Relaxed structures: Cmce BaSiN2(010) on Pnma CaTiO3(001)

1 cell of BaSiN2(010) on 1 of CaTiO3(001), with [100] along [100]; the film is strained by +0.6% and −2.8% in the plane and +0.9% along its normal. The learned potential PET-MAD placed the film on the substrate, for up to three pairs of terminations. DFT then relaxed up to 6 Å on each side of the interface, with the rest of the substrate held and the rest of the film rigid, and the same atoms of each slab alone.

The interface (16 Ba, 14 Ca, 32 N, 42 O, 16 Si and 14 Ti atoms), relaxed in r2SCAN+rVV10:
134
Lattice="5.4441 0 0 0 7.62 0 0 0 56" pbc="T T F"
O 1.772 0.066 7.236
O 1.772 3.748 7.237
O 5.259 5.718 7.711
Ca 2.885 5.718 7.936
Ca 2.925 1.909 8.147
O 5.277 1.907 8.174
Ti 0.283 3.86 8.164
Ti 0.284 7.574 8.162
O 3.809 4.017 9.244
O 3.809 7.417 9.244
O 1.05 4.062 9.792
O 1.051 7.368 9.789
O 2.573 1.905 10.422
Ti 2.793 0.005 10.797
Ti 2.794 3.811 10.799
Ca 5.234 5.717 10.815
Ca 0.244 1.906 10.872
O 2.837 5.715 11.212
O 4.298 0.312 11.946
O 4.297 3.498 11.947
O 1.579 0.304 12.383
O 1.579 3.506 12.383
O 0.099 5.715 13.097
Ti 0 0 13.505
Ca 2.947 1.905 13.461
Ti 0 3.81 13.505
Ca 2.497 5.715 13.549
O 5.345 1.905 13.913
O 3.865 4.114 14.627
O 3.865 7.316 14.627
O 1.143 4.114 15.064
O 1.143 7.316 15.064
O 2.623 1.905 15.778
Ca 5.219 5.715 16.143
Ti 2.722 0 16.187
Ca 0.225 1.905 16.23
Ti 2.722 3.81 16.187
O 2.821 5.715 16.595
O 4.302 0.304 17.309
O 4.302 3.506 17.309
O 1.579 0.304 17.746
O 1.579 3.506 17.746
O 0.099 5.715 18.46
Ca 2.947 1.905 18.824
Ti 0 0 18.868
Ti 0 3.81 18.868
Ca 2.497 5.715 18.912
O 5.345 1.905 19.276
O 3.891 4.104 20.016
O 3.871 7.323 19.997
O 1.167 4.117 20.46
O 1.156 7.305 20.464
O 2.622 1.9 21.202
Ca 0.237 1.923 21.522
Ca 5.235 5.698 21.518
Ti 2.685 7.611 21.544
Ti 2.675 3.823 21.578
O 2.93 5.713 21.977
O 4.429 0.287 22.599
O 4.404 3.493 22.657
O 1.682 0.168 23.185
O 1.649 3.631 23.166
Ti 5.274 0.038 24.167
Ti 5.235 3.751 24.238
O 0.177 5.7 24.15
Ca 2.591 5.761 24.223
Ca 2.66 1.892 24.345
O 0.305 1.911 24.764
O 3.719 3.869 25.202
O 3.829 7.596 25.19
Ba 5.268 1.099 27.614
Ba 2.716 4.157 27.753
N 2.622 1.403 28.47
N 5.383 3.876 28.483
N 1.266 6.46 28.463
N 3.99 6.44 28.64
Si 5.384 5.565 29.02
Si 2.608 7.336 29.013
Si 2.623 1.822 30.189
Si 5.374 3.453 30.19
N 2.589 0.145 30.751
N 1.277 2.639 30.832
N 3.995 2.644 30.78
N 5.409 5.134 30.759
Ba 5.338 0.19 31.468
Ba 2.657 5.093 31.492
Ba 2.634 1.257 33.422
Ba 5.359 4.013 33.422
N 5.359 1.349 34.181
N 2.636 3.918 34.184
N 1.275 6.442 34.167
N 3.997 6.443 34.169
Si 5.359 7.284 34.748
Si 2.636 5.604 34.751
Si 5.358 1.794 35.897
Si 2.635 3.473 35.898
N 5.359 0.108 36.463
N 1.27 2.639 36.481
N 3.994 2.629 36.477
N 2.637 5.16 36.466
Ba 2.638 0.2 37.228
Ba 5.355 5.069 37.223
Ba 5.356 1.257 39.157
Ba 2.637 4.013 39.157
N 2.637 1.349 39.916
N 5.358 3.918 39.92
N 1.275 6.443 39.905
N 3.997 6.442 39.903
Si 5.358 5.604 40.487
Si 2.637 7.284 40.483
Si 2.636 1.794 41.632
Si 5.357 3.473 41.634
N 2.637 0.108 42.199
N 1.272 2.629 42.212
N 3.993 2.639 42.217
N 5.359 5.16 42.202
Ba 5.36 0.2 42.963
Ba 2.633 5.069 42.959
Ba 2.637 1.269 44.887
Ba 5.359 4.019 44.891
N 1.275 6.452 45.597
N 3.998 6.454 45.599
N 5.36 1.343 45.655
N 2.636 3.947 45.656
Si 2.637 5.633 46.207
Si 5.36 7.275 46.206
Si 5.359 1.764 47.379
Si 2.636 3.523 47.379
N 5.358 0.069 47.931
N 1.273 2.647 47.901
N 3.995 2.639 47.897
N 2.634 5.218 47.932
Ba 2.637 0.405 48.725
Ba 5.358 4.886 48.718

The strained slab of Cmce BaSiN2(010) alone (16 Ba, 32 N and 16 Si atoms), relaxed in r2SCAN+rVV10:
64
Lattice="5.4441 0 0 0 7.62 0 0 0 34.56" pbc="T T F"
Ba 5.346 1.054 6.844
Ba 2.624 4.152 6.845
N 2.624 1.358 7.537
N 5.346 3.847 7.537
N 1.263 6.413 7.584
N 3.985 6.413 7.585
Si 5.346 5.537 8.093
Si 2.624 7.288 8.093
Si 2.624 1.775 9.263
Si 5.346 3.43 9.262
N 2.624 0.095 9.819
N 5.346 5.111 9.819
N 1.263 2.602 9.855
N 3.985 2.603 9.855
Ba 5.345 0.17 10.584
Ba 2.624 5.034 10.587
Ba 2.622 1.221 12.51
Ba 5.347 3.977 12.51
N 5.347 1.313 13.269
N 2.624 3.883 13.272
N 1.263 6.406 13.255
N 3.985 6.407 13.258
Si 2.624 5.568 13.839
Si 5.347 7.248 13.836
Si 5.346 1.758 14.985
Si 2.623 3.437 14.987
N 5.347 0.072 15.551
N 1.258 2.603 15.569
N 3.982 2.593 15.565
N 2.625 5.124 15.554
Ba 2.626 0.164 16.316
Ba 5.343 5.033 16.311
Ba 5.344 1.221 18.245
Ba 2.625 3.977 18.246
N 2.624 1.313 19.004
N 5.346 3.883 19.008
N 1.263 6.407 18.993
N 3.985 6.406 18.991
Si 5.346 5.568 19.575
Si 2.625 7.248 19.571
Si 2.624 1.758 20.72
Si 5.345 3.437 20.722
N 2.625 0.072 21.287
N 1.26 2.593 21.3
N 3.98 2.603 21.305
N 5.347 5.124 21.29
Ba 2.621 5.033 22.047
Ba 5.348 0.164 22.051
Ba 2.625 1.233 23.976
Ba 5.347 3.983 23.979
N 5.348 1.307 24.743
N 2.624 3.911 24.745
N 1.263 6.416 24.685
N 3.986 6.418 24.688
Si 2.625 5.597 25.295
Si 5.348 7.24 25.294
Si 5.347 1.728 26.467
Si 2.624 3.487 26.467
N 5.346 0.034 27.019
N 1.261 2.611 26.989
N 3.983 2.604 26.985
N 2.622 5.183 27.02
Ba 2.625 0.369 27.813
Ba 5.346 4.851 27.806
